Relaxed structures: amorphous SiO2/HfO2 with an oxide layer of 75% Gd and 25% Ti

Each slab has the added oxide between SiO2 below and HfO2 above. Learned potentials melted, quenched and relaxed it. DFT then relaxed only its middle, for up to 12 steps.

A slab (Gd6Hf24O109Si24Ti2), relaxed in r2SCAN:
165
Lattice="10.5 0 0 0 10.5 0 0 0 29" pbc="T T F"
O 7.008 1.477 5.342
O 7.602 4.289 5.375
O 7.91 9.407 5.428
O 3.692 1.853 5.542
O 3.615 4.779 5.643
O 8.846 6.849 5.601
O 2.352 7.379 5.718
O 5.194 10.15 5.746
O 0.074 8.82 5.951
O 2.514 9.981 6.044
Si 6.789 10.482 5.987
Si 7.038 2.917 6.112
Si 7.943 5.652 6.247
Si 9.007 8.393 6.153
Si 3.836 0.393 6.296
Si 3.943 3.288 6.297
Si 1.629 8.667 6.439
Si 2.973 6.073 6.465
O 6.534 6.389 6.56
O 5.534 3.272 6.653
O 1.665 5.462 7.216
O 8.116 2.613 7.278
O 2.869 3.189 7.526
O 4.109 6.675 7.471
O 8.678 5.124 7.612
O 6.96 10.434 7.607
O 0.127 3.354 7.83
O 8.649 8.45 7.752
O 3.984 0.674 7.902
Si 5.672 6.67 7.891
Si 1.584 4.051 7.995
Si 9.042 3.619 8.126
O 1.655 8.47 8.065
Si 7.398 9.168 8.527
O 6.181 8.06 8.587
O 5.913 5.393 8.859
Si 3.566 1.158 9.374
O 10.264 6.723 9.405
Si 1.114 7.748 9.432
O 1.99 1.315 9.478
O 1.674 4.304 9.581
O 4.366 2.569 9.689
O 9.039 4.031 9.696
O 2.446 6.91 9.911
O 7.849 9.462 10.067
Si 9.348 5.586 10.215
Si 6.193 5.569 10.466
O 0.893 8.905 10.507
O 4.144 0.146 10.58
O 7.789 6.001 10.629
O 6.658 1.976 10.809
Gd 0.634 0.629 10.914
Si 5.244 2.728 11.03
O 4.97 6.571 11.048
Si 1.366 4.418 11.145
O 9.278 1.833 11.236
Si 3.307 6.57 11.225
O 5.755 4.252 11.297
O 10.437 5.264 11.43
Si 7.964 9.23 11.746
O 1.075 2.985 11.822
O 2.678 5.162 11.775
Si 7.808 1.656 11.883
Si 3.787 0.521 12.156
O 4.374 2.075 12.264
O 7.022 8.056 12.289
O 9.491 9.084 12.262
O 2.232 0.183 12.355
O 7.484 0.167 12.398
O 3.139 7.708 12.362
Gd 1.008 8.484 12.816
Ti 10.019 2.855 12.936
O 7.999 2.751 13.116
Gd 5.162 7.846 13.347
O 4.599 10.178 13.333
O 10.472 1.27 13.547
O 10.362 4.234 14.107
O 1.095 6.687 14.274
O 6.416 9.208 14.725
O 1.317 9.555 14.733
Si 5.338 10.422 14.887
Si 0.262 5.513 15.038
O 5.845 1.432 15.111
O 4.214 6.783 15.201
Gd 7.323 3.174 15.344
Hf 10.437 0.345 15.352
O 6.592 5.579 15.624
O 9.395 6.191 15.642
Gd 7.752 7.732 15.665
Gd 2.403 7.931 15.787
O 9.273 2.086 15.869
O 9.291 9.402 15.935
O 4.246 9.695 15.915
O 0.932 5.091 16.475
Hf 5.115 5.986 16.839
O 0.59 0.546 17.287
O 6.365 3.407 17.316
O 6.067 7.82 17.27
O 0.75 7.781 17.505
O 3.805 4.211 17.607
O 5.819 0.539 17.694
O 3.399 0.716 17.743
O 8.914 4.146 17.669
Hf 9.946 5.942 17.74
O 8.646 7.601 17.749
O 3.516 7.728 17.701
Hf 9.739 2.272 17.846
O 8.639 0.557 17.934
Ti 4.635 9.496 17.927
Hf 4.761 2.325 18.015
Hf 9.836 9.342 18.028
O 0.999 2.626 18.771
O 6.146 5.749 18.767
Hf 1.984 0.72 19.08
Hf 7.326 4.09 19.081
Hf 2.361 4.29 19.079
O 0.928 5.766 19.079
Hf 7.131 7.519 19.13
Hf 2.098 7.639 19.145
Hf 7.138 0.534 19.225
O 5.989 9.256 19.338
O 0.856 9.505 19.356
O 6.064 2.365 19.532
O 3.37 9.447 19.529
O 8.624 2.419 19.585
O 3.376 2.458 19.603
O 8.585 5.868 19.58
O 8.532 9.29 19.634
O 3.332 5.975 19.669
O 7.434 0.646 21.242
O 2.185 0.663 21.243
O 7.434 4.147 21.237
O 2.185 4.157 21.236
O 7.434 7.649 21.24
O 2.184 7.665 21.239
O 4.714 0.654 21.435
O 9.964 0.656 21.438
O 4.714 4.154 21.432
O 9.964 4.154 21.438
O 4.714 7.657 21.434
O 9.962 7.659 21.439
Hf 3.598 2.405 21.721
Hf 8.85 2.403 21.724
Hf 3.602 5.906 21.718
Hf 8.852 5.903 21.723
Hf 3.597 9.406 21.725
Hf 8.848 9.406 21.727
Hf 6.183 0.649 22.826
Hf 0.934 0.659 22.829
Hf 6.187 4.149 22.822
Hf 0.939 4.157 22.824
Hf 6.185 7.65 22.825
Hf 0.936 7.66 22.826
O 2.232 2.412 23.198
O 5.038 2.402 23.249
O 7.479 2.398 23.195
O 2.235 5.909 23.19
O 5.041 5.903 23.246
O 7.484 5.893 23.195
O 10.294 5.908 23.249
O 2.23 9.41 23.2
O 7.479 9.394 23.201
O 10.289 2.408 23.254
O 5.037 9.402 23.253
O 10.287 9.411 23.255

A slab (Gd6Hf24O109Si24Ti2), relaxed in r2SCAN:
165
Lattice="10.5 0 0 0 10.5 0 0 0 29" pbc="T T F"
O 0.666 5.363 5.149
O 9.705 2.914 5.231
O 2.442 7.147 5.518
O 4.953 0.424 5.589
O 10.183 0.298 5.658
O 7.594 1.298 5.669
O 0.193 8.203 5.755
O 2.316 9.972 5.755
Si 9.18 1.547 6.007
Si 10.303 4.247 5.964
O 4.221 5.457 5.997
Si 0.956 6.766 5.972
O 5.508 2.968 6.125
O 4.506 8.368 6.217
Si 0.749 9.684 6.221
Si 6.073 1.426 6.271
O 6.653 5.391 6.262
Si 3.874 9.891 6.292
O 9.153 5.271 6.423
Si 3.725 6.947 6.454
Si 5.353 4.503 6.642
O 0.578 3.699 7.285
Si 7.882 5.614 7.268
O 9.308 1.839 7.606
O 0.909 6.389 7.571
O 6.154 0.969 7.837
O 7.91 7.113 7.918
O 0.769 9.697 7.854
O 3.804 10.355 7.856
O 3.369 6.848 8.051
O 5.13 4.514 8.263
Si 10.492 2.656 8.381
O 7.689 4.542 8.489
Si 4.909 0.551 8.806
O 1.204 1.643 8.759
Si 2.011 6.292 8.757
Si 0.916 0.089 9.197
Si 6.32 4.7 9.361
O 2.211 4.859 9.51
Si 7.706 7.155 9.539
O 4.463 1.818 9.707
O 9.928 3.394 9.692
O 6.392 6.234 9.929
O 7.561 8.678 9.931
O 5.333 9.939 9.879
O 9.997 0.033 10.008
O 1.559 7.291 9.963
O 2.115 10.14 10.189
O 8.944 6.574 10.391
O 6.234 3.605 10.527
Si 6.645 9.694 10.757
O 7.546 0.551 10.927
Si 4.976 2.683 10.977
Si 2.412 4.441 11.083
Si 10.105 3.361 11.306
Si 9.188 0.443 11.35
O 3.786 3.692 11.353
O 1.205 3.489 11.582
Si 1.645 7.172 11.57
O 9.47 1.985 11.849
Si 2.167 10.069 11.819
Si 9.266 6.229 11.942
O 9.385 4.616 12.012
O 2.459 5.817 11.963
O 2.353 8.47 12.225
O 6.211 9.108 12.193
O 5.387 1.895 12.347
O 0.193 6.95 12.257
O 0.778 0.098 12.389
O 3.328 0.47 12.436
O 8.937 9.972 12.624
O 8.197 6.75 13.032
Ti 6.523 7.652 13.395
Si 4.235 1.31 13.493
Gd 7.088 0.536 13.665
O 5.348 6.401 13.731
O 3.633 2.612 14.224
Hf 10.415 10.178 14.201
O 5.071 0.365 14.459
O 7.13 8.631 14.77
O 7.171 2.639 14.88
O 0.166 8.345 14.861
O 8.838 0.597 15.043
O 10.245 3.012 15.027
Gd 5.409 4.461 14.974
O 1.313 0.573 15.143
Gd 1.79 6.785 15.3
Gd 8.764 7.148 15.534
Gd 1.831 2.643 15.587
O 3.357 5.141 15.726
Ti 8.762 2.473 15.781
O 7.153 5.51 15.797
O 0.057 5.728 15.772
O 5.068 1.275 17.448
O 8.999 1.304 17.404
O 8.806 3.83 17.411
O 5.318 3.958 17.415
O 9.031 9.087 17.419
O 1.854 1.308 17.523
O 1.86 6.532 17.472
O 1.716 3.937 17.553
O 5.256 6.44 17.584
O 8.795 6.417 17.637
O 5.071 9.185 17.573
O 1.816 9.267 17.581
Gd 6.967 10.459 17.553
Hf 0.06 5.29 17.809
Hf 3.586 5.295 17.813
Hf 6.992 5.319 17.82
Hf 0.119 -0.001 17.882
Hf 3.545 0.047 17.984
Hf 5.3 2.602 19.001
O 7.053 1.543 19.118
Hf 1.794 2.63 19.133
Hf 8.787 2.609 19.078
Hf 1.823 7.89 19.096
Hf 5.28 7.87 19.073
Hf 8.787 7.906 19.094
O 0.099 6.77 19.248
O 0.068 1.462 19.318
O 3.51 6.763 19.312
O 7.039 6.785 19.278
O 3.533 1.488 19.422
O 0.005 4.022 19.5
O 3.553 4.016 19.451
O 7.069 4.027 19.478
O 0.043 9.309 19.525
O 7.092 9.263 19.453
O 3.507 9.29 19.58
O 1.789 2.89 21.19
O 5.292 2.888 21.185
O 8.791 2.892 21.184
O 1.798 8.141 21.172
O 5.292 8.139 21.183
O 8.791 8.141 21.175
O 1.796 0.17 21.369
O 5.297 0.166 21.381
O 8.793 0.169 21.376
O 1.797 5.415 21.374
O 5.295 5.415 21.375
O 8.795 5.419 21.373
Hf 0.044 4.303 21.669
Hf 3.546 4.3 21.669
Hf 7.045 4.301 21.664
Hf 0.045 9.556 21.654
Hf 3.544 9.552 21.66
Hf 7.045 9.553 21.666
Hf 1.794 1.635 22.77
Hf 5.296 1.638 22.77
Hf 8.795 1.64 22.768
Hf 1.798 6.892 22.758
Hf 5.296 6.886 22.765
Hf 8.796 6.891 22.761
O 0.038 2.936 23.146
O 3.544 2.932 23.145
O 7.043 2.933 23.139
O 0.046 8.187 23.125
O 3.539 8.184 23.135
O 7.048 8.181 23.138
O 0.047 0.492 23.186
O 3.541 0.49 23.189
O 7.048 0.49 23.197
O 0.047 5.747 23.188
O 3.547 5.742 23.19
O 7.046 5.74 23.189

A slab (Gd6Hf24O109Si24Ti2), relaxed in r2SCAN:
165
Lattice="10.5 0 0 0 10.5 0 0 0 30" pbc="T T F"
O 9.567 7.525 5.518
O 6.724 8.22 5.496
O 1.742 6.793 5.973
O 4.538 7.1 6.017
Si 8.147 7.855 6.286
Si 5.357 8.448 6.435
Si 0.199 6.823 6.496
O 7.968 3.675 6.666
O 10.166 5.298 6.745
Si 3.17 6.574 6.746
O 4.016 9.436 6.777
O 5.403 3.307 6.946
O 6.979 1.038 6.958
O 3.407 5.007 6.997
O 7.877 6.436 7.13
O 8.493 9.266 7.068
Si 6.842 2.643 7.294
Si 8.683 5.002 7.352
O 6.141 8.973 7.792
Si 7.304 10.127 7.779
Si 4.506 4.257 7.913
O 0.11 7.643 7.898
O 3.148 7.397 8.15
Si 3.329 9.028 8.225
O 1.824 9.548 8.475
O 5.345 5.358 8.826
O 6.963 2.756 8.904
O 3.683 3.305 8.924
O 8.854 4.557 8.925
Si 0.592 8.653 9.062
O 7.638 0.006 9.306
O 4.172 9.455 9.541
O 10.077 9.801 9.545
O 9.391 1.949 9.551
Si 8.377 3.167 9.62
Si 9.035 0.409 10.048
Si 5.596 5.774 10.348
O 1.009 7.769 10.346
O 5.196 7.3 10.475
Si 3.574 3.586 10.641
O 7.139 5.772 10.763
O 9.751 5.88 10.861
Si 4.665 8.749 10.915
O 4.769 4.606 11.109
O 8.348 3.557 11.232
O 2.247 4.296 11.379
O 3.754 2.204 11.495
Si 8.437 5.193 11.46
Si 0.111 7.09 11.485
O 8.936 0.569 11.606
O 5.752 9.76 11.562
O 9.572 8.112 12.177
O 3.691 8.352 12.176
O 1.03 6.426 12.621
Si 1.962 5.073 12.826
Si 3.623 1.883 13.097
O 8.497 5.401 13.073
O 0.615 10 13.084
Si 5.678 10.331 13.084
O 6.474 1.187 13.266
Gd 8.469 1.747 13.27
O 6.04 6.474 13.265
O 3.329 5.724 13.409
Si 9.797 9.105 13.445
O 4.13 0.377 13.464
Ti 4.371 7.24 13.507
O 2.069 1.749 13.55
O 8.514 9.942 13.94
O 4.276 3.023 14.023
O 1.081 4.324 13.964
Si 7.152 5.635 14.068
Si 1.061 0.62 14.153
O 5.781 9.138 14.169
O 6.753 4.059 14.251
O 10.294 1.539 14.586
O 10.154 8.172 14.747
Gd 10.185 5.863 14.972
Si 5.364 3.633 15.098
O 7.849 6.478 15.246
O 3.887 7.685 15.186
O 1.718 10.421 15.477
O 4.912 5.101 15.686
Gd 7.698 8.742 15.661
Gd 4.113 9.847 15.86
Gd 0.957 2.911 16.025
O 1.396 6.793 16.007
O 5.747 2.66 16.281
Hf 3.263 6.06 16.426
O 9.879 4.262 16.472
Hf 0.811 8.674 16.596
O 2.494 4.271 16.686
O 5.994 9.464 16.82
O 9.425 9.415 16.911
O 2.768 8.756 17.318
Gd 6.155 3.915 18.15
O 0.908 2.648 18.256
O 8.029 2.797 18.316
O 3.839 5.835 18.308
O 0.258 7.804 18.309
O 4.21 0.279 18.503
O 7.974 5.415 18.456
O 4.161 3.075 18.623
Hf 9.542 4.104 18.61
O 7.845 0.207 18.695
O 0.779 5.258 18.689
O 0.974 10.266 18.695
Hf 6.086 9.671 18.796
Hf 2.442 4.041 18.856
O 7.501 8.198 18.935
Hf 9.399 9.314 18.997
Ti 2.799 9.445 19.108
O 4.657 8.415 19.428
Hf 0.818 1.425 20.024
Hf 7.884 1.671 20.049
Hf 0.667 6.723 20.044
Hf 4.328 1.677 20.084
O 6.138 2.693 20.107
Hf 7.875 6.578 20.068
Hf 4.13 6.676 20.135
O 2.35 7.913 20.106
O 9.697 2.69 20.18
O 2.433 2.633 20.349
O 5.974 5.784 20.423
O 9.511 7.879 20.44
O 9.6 0.175 20.548
O 9.504 5.347 20.519
O 2.553 5.369 20.547
O 2.634 0.155 20.577
O 5.979 0.208 20.564
O 0.777 1.337 22.204
O 4.288 1.338 22.202
O 7.782 1.344 22.202
O 0.785 6.587 22.197
O 4.28 6.589 22.199
O 7.781 6.592 22.196
O 0.783 4.057 22.393
O 4.282 4.06 22.389
O 7.782 4.064 22.397
O 0.78 9.31 22.394
O 4.281 9.311 22.398
O 7.781 9.315 22.393
Hf 2.532 5.175 22.68
Hf 6.031 5.178 22.679
Hf 9.533 5.176 22.68
Hf 2.531 10.424 22.685
Hf 6.031 10.43 22.686
Hf 9.531 10.43 22.686
Hf 0.781 2.59 23.787
Hf 4.282 2.592 23.784
Hf 7.781 2.591 23.788
Hf 0.78 7.837 23.783
Hf 4.28 7.839 23.785
Hf 7.78 7.842 23.781
O 2.533 1.295 24.154
O 6.035 1.297 24.162
O 9.529 1.296 24.163
O 2.532 3.737 24.21
O 6.029 3.74 24.208
O 9.532 3.739 24.211
O 2.531 6.543 24.155
O 6.03 6.546 24.154
O 9.533 6.545 24.151
O 2.528 8.986 24.213
O 6.031 8.988 24.211
O 9.529 8.987 24.21

A slab (Gd6Hf24O109Si24Ti2), relaxed in r2SCAN:
165
Lattice="10.5 0 0 0 10.5 0 0 0 29" pbc="T T F"
O 8.241 4.316 5.159
O 5.349 4.508 5.291
O 0.232 5.026 5.278
O 10.277 2.437 5.68
O 2.716 5.594 5.692
O 0.695 7.567 5.749
Si 9.689 3.949 5.864
O 0.072 10.287 5.927
Si 6.854 4.629 5.973
O 8.18 1.117 6.121
Si 1.188 6.043 6.096
O 2.595 9.152 6.107
Si 3.985 4.705 6.217
O 5.634 1.477 6.34
Si 0.996 9.025 6.415
Si 9.772 1.103 6.479
O 3.477 3.138 6.456
O 6.851 6.189 6.483
O 5.046 8.304 6.92
Si 7.044 1.832 7.035
O 6.988 3.467 7.125
Si 4.295 1.884 7.153
Si 3.743 9.258 7.257
Si 5.669 6.847 7.423
O 3.729 0.395 7.47
O 9.613 4.097 7.492
O 4.532 5.652 7.467
O 0.929 5.877 7.707
O 0.747 9.041 8.026
O 9.845 1.242 8.13
O 7.288 1.22 8.532
O 4.702 2.615 8.537
Si 10.188 5.199 8.53
O 3.22 8.6 8.65
O 8.946 6.193 8.815
O 6.398 7.083 8.848
Si 8.712 1.463 9.295
Si 1.756 8.889 9.274
Si 7.61 6.452 9.723
O 2.679 3.603 9.818
O 8.795 2.948 9.928
O 0.379 4.732 9.886
O 1.69 10.361 9.851
Si 3.993 2.697 10.015
O 7.145 4.974 10.216
O 1.619 7.836 10.469
O 8.775 0.469 10.575
O 3.428 1.357 10.79
Si 1.676 4.434 10.767
O 7.849 7.498 10.94
Si 8.185 3.991 11.003
O 5.046 3.254 11.09
Si 2.032 0.586 11.232
O 2.541 5.65 11.371
O 0.583 1.256 11.551
Si 9.764 0.331 11.846
Si 2.266 7.181 11.816
O 9.127 4.889 11.907
O 10.138 9.256 11.96
O 1.233 3.635 12.086
O 7.388 3.149 12.19
O 3.692 7.63 12.439
Si 5.795 2.835 12.478
Si 7.52 7.743 12.521
Gd 4.589 9.765 12.524
O 2.436 10.188 12.484
O 6.882 9.198 12.794
O 5.644 1.302 12.916
O 1.042 7.213 12.902
O 6.574 6.535 13.055
Si 10.377 8.277 13.237
O 9.35 0.749 13.375
O 8.93 7.5 13.43
O 5.424 3.906 13.621
Si 1.198 3.563 13.67
Gd 8.087 4.932 13.813
O 1.647 2.028 14.114
Gd 4.643 5.899 14.083
O 10.302 3.937 14.388
O 2.492 4.309 14.363
O 0.317 9.17 14.549
Gd 6.899 0.202 14.641
Ti 0.429 0.579 14.589
O 4.72 9.86 14.63
O 2.912 6.905 15.257
O 7.957 3.442 15.482
O 6.488 5.754 15.675
Hf 3.082 2.509 15.784
O 9.957 1.282 15.888
O 7.112 8.96 15.858
O 1.909 0.506 16.077
O 5.82 1.801 16.14
Gd 3.332 8.984 16.056
O 4.143 4.322 16.269
Hf 2.231 5.38 16.282
Hf 9.806 3.661 16.462
O 0.227 5.52 16.574
O 1.564 3.309 16.677
Hf 6.416 3.956 16.753
Hf 6.705 7.44 16.918
O 4.693 7.408 17.206
O 8.601 6.789 17.476
O 3.764 2.161 17.61
Hf 0.483 0.581 17.659
O 8.25 4.247 17.743
O 4.37 10.087 17.753
Ti 5.534 1.126 17.856
Gd 0.173 7.505 17.908
O 9.697 9.592 17.878
O 1.8 9.129 18.015
O 9.97 2.385 18.055
O 2.369 6.206 18.088
O 7.03 0.238 18.347
O 6.161 5.566 18.434
O 6.415 2.749 18.547
Hf 4.228 6.317 18.862
O 6.964 7.987 18.997
O 1.744 1.026 19.176
Hf 8.001 6.083 19.238
Hf 8.358 2.696 19.281
Hf 8.259 9.534 19.322
Hf 3.148 9.811 19.301
Hf 3.05 2.603 19.384
O 3.924 4.393 19.73
O 4.268 1.067 19.847
O 9.457 7.731 19.805
O 4.003 8.031 19.837
O 9.151 0.883 19.889
O 9.151 4.462 19.927
O 2.844 2.687 21.463
O 8.093 2.68 21.464
O 2.843 6.182 21.463
O 8.092 6.184 21.463
O 2.842 9.68 21.462
O 8.092 9.683 21.464
O 0.123 2.681 21.659
O 5.372 2.682 21.661
O 0.121 6.178 21.66
O 5.372 6.183 21.659
O 0.119 9.68 21.66
O 5.372 9.683 21.66
Hf 4.26 0.931 21.944
Hf 9.508 0.932 21.946
Hf 4.258 4.433 21.946
Hf 9.508 4.429 21.947
Hf 4.258 7.933 21.945
Hf 9.507 7.929 21.945
Hf 1.596 2.681 23.05
Hf 1.595 6.179 23.05
Hf 6.844 6.182 23.049
Hf 1.594 9.68 23.047
Hf 6.845 2.681 23.05
Hf 6.846 9.682 23.051
O 2.892 0.933 23.415
O 8.143 0.935 23.421
O 2.892 4.434 23.422
O 8.139 4.432 23.418
O 2.893 7.931 23.42
O 8.143 7.932 23.422
O 0.451 0.931 23.473
O 5.7 0.931 23.475
O 0.449 4.429 23.476
O 5.698 4.433 23.474
O 0.451 7.929 23.47
O 5.701 7.934 23.473

A slab (Gd6Hf24O109Si24Ti2), relaxed in r2SCAN:
165
Lattice="10.5 0 0 0 10.5 0 0 0 29" pbc="T T F"
O 6.974 1.133 5.104
O 1.548 0.157 5.328
O 4.211 0.313 5.284
O 9.504 0.503 5.294
O 8.792 3.213 5.294
Si 8.408 1.641 5.692
O 10.424 8.464 5.822
O 9.564 5.928 5.942
Si 5.689 0.572 5.954
Si 2.854 0.858 6
Si 0.152 10.073 5.987
O 3.076 2.492 6.075
Si 8.686 4.574 6.239
O 7.142 5.053 6.22
O 6.045 9.573 6.449
Si 9.586 7.378 6.719
O 4.683 4.481 6.837
O 8.088 7.968 6.818
O 5.433 1.809 6.991
Si 4.251 2.934 7.137
O 8.391 1.663 7.327
Si 5.97 5.375 7.284
O 5.741 6.997 7.363
Si 6.633 8.383 7.361
O 2.651 0.529 7.61
O 0.215 10.229 7.623
O 0.504 2.255 7.665
O 9.149 4.119 7.733
Si 9.465 2.589 8.129
Si 1.196 0.878 8.244
O 10.138 7.206 8.252
O 3.826 2.789 8.676
O 6.43 4.784 8.72
O 6.766 9.087 8.804
O 9.422 2.237 9.714
O 1.223 0.877 9.833
Si 10.276 6.628 9.751
O 1.108 5.691 9.899
Si 5.986 5.451 10.147
Si 3.814 3.348 10.194
O 5.871 7.049 10.179
O 9.01 5.728 10.269
O 4.52 4.795 10.409
Si 6.639 8.475 10.377
Si 10.294 1.163 10.596
O 9.452 10.317 10.724
O 2.274 3.585 10.818
O 0.1 7.831 10.816
O 8.107 8.207 10.941
O 4.455 2.225 11.159
Si 1.361 4.899 11.286
O 6.938 4.898 11.321
Si 9.493 8.867 11.463
Si 8.664 4.909 11.695
O 5.927 9.264 11.659
O 10.389 4.477 11.898
O 0.312 1.718 11.984
O 8.33 3.331 12.307
O 2.429 10.16 12.305
Gd 2.58 1.791 12.469
O 2.046 5.717 12.525
Gd 6.027 3.151 12.723
O 8.665 5.977 13.024
O 9.762 8.938 13.025
O 4.002 3.748 13.3
Si 5.771 8.9 13.288
Hf 9.94 2.828 13.474
O 6.611 7.552 13.602
O 4.204 8.641 13.653
Si 2.92 9.667 13.744
O 1.367 3.414 13.755
Gd 0.505 7.277 13.893
O 6.489 4.868 14.043
Ti 2.674 4.675 14.071
Si 7.39 6.22 14.082
O 3.525 0.663 14.338
O 6.239 10.102 14.317
O 10.2 1.327 14.638
O 1.725 9.017 14.632
O 6.451 2.134 14.734
O 9.372 3.827 15.133
O 1.698 5.704 15.319
Si 6.502 0.684 15.531
O 9.742 7.823 15.548
O 2.995 3.325 15.64
O 7.811 6.191 15.659
Gd 10.262 10.041 15.76
Ti 3.454 1.659 15.996
Gd 7.304 3.899 15.991
O 7.95 0.436 16.25
Gd 0.741 3.73 16.196
O 1.885 0.876 16.451
O 5.262 0.832 16.755
Hf 8.909 7.105 17.205
O 6.171 4.723 17.649
O 10.419 5.3 17.637
O 7.237 2.474 17.825
O 3.669 2.234 17.94
O 3.343 5.04 17.939
O 0.303 7.804 17.921
O 8.55 8.982 17.858
O 10.328 0.182 18.029
O 0.336 2.655 18.045
O 6.828 7.226 18.006
O 3.413 7.537 17.957
Hf 1.681 6.3 18.255
Hf 8.351 0.821 18.379
Si 5.036 1.059 18.364
Hf 5.077 6.22 18.372
Hf 1.658 1.02 18.485
O 3.824 10.465 18.649
O 6.397 0.039 18.756
O 8.484 4.85 19.34
Hf 6.889 3.729 19.403
Hf 7.133 8.677 19.438
Hf 3.4 3.696 19.476
Hf 10.203 3.897 19.491
Hf 3.292 8.746 19.531
Hf 10.221 8.995 19.471
O 5.238 2.139 19.731
O 1.575 4.785 19.655
O 1.585 9.916 19.672
O 8.731 2.311 19.879
O 5.108 4.876 19.89
O 5.175 7.767 19.905
O 1.944 2.245 20.011
O 1.762 7.411 19.981
O 8.777 7.531 19.966
O 8.621 10.141 20.008
O 3.451 3.455 21.585
O 6.962 3.452 21.588
O 10.459 3.454 21.588
O 3.454 8.702 21.58
O 6.962 8.702 21.582
O 10.457 8.703 21.581
O 3.453 0.925 21.78
O 6.959 0.925 21.777
O 10.455 0.926 21.782
O 3.457 6.174 21.78
O 6.955 6.173 21.776
O 10.454 6.173 21.78
Hf 1.704 2.041 22.071
Hf 5.206 2.039 22.064
Hf 8.707 2.043 22.069
Hf 1.704 7.288 22.062
Hf 5.207 7.289 22.065
Hf 8.706 7.291 22.063
Hf 3.454 4.703 23.172
Hf 6.955 4.705 23.171
Hf 10.455 4.704 23.174
Hf 3.454 9.95 23.167
Hf 6.957 9.954 23.167
Hf 10.455 9.951 23.168
O 1.707 3.407 23.547
O 5.202 3.408 23.535
O 8.71 3.408 23.546
O 1.708 8.654 23.537
O 5.207 8.657 23.535
O 8.709 8.657 23.538
O 1.704 0.596 23.597
O 5.206 0.598 23.589
O 8.705 0.6 23.596
O 1.704 5.85 23.595
O 5.207 5.851 23.598
O 8.701 5.852 23.594
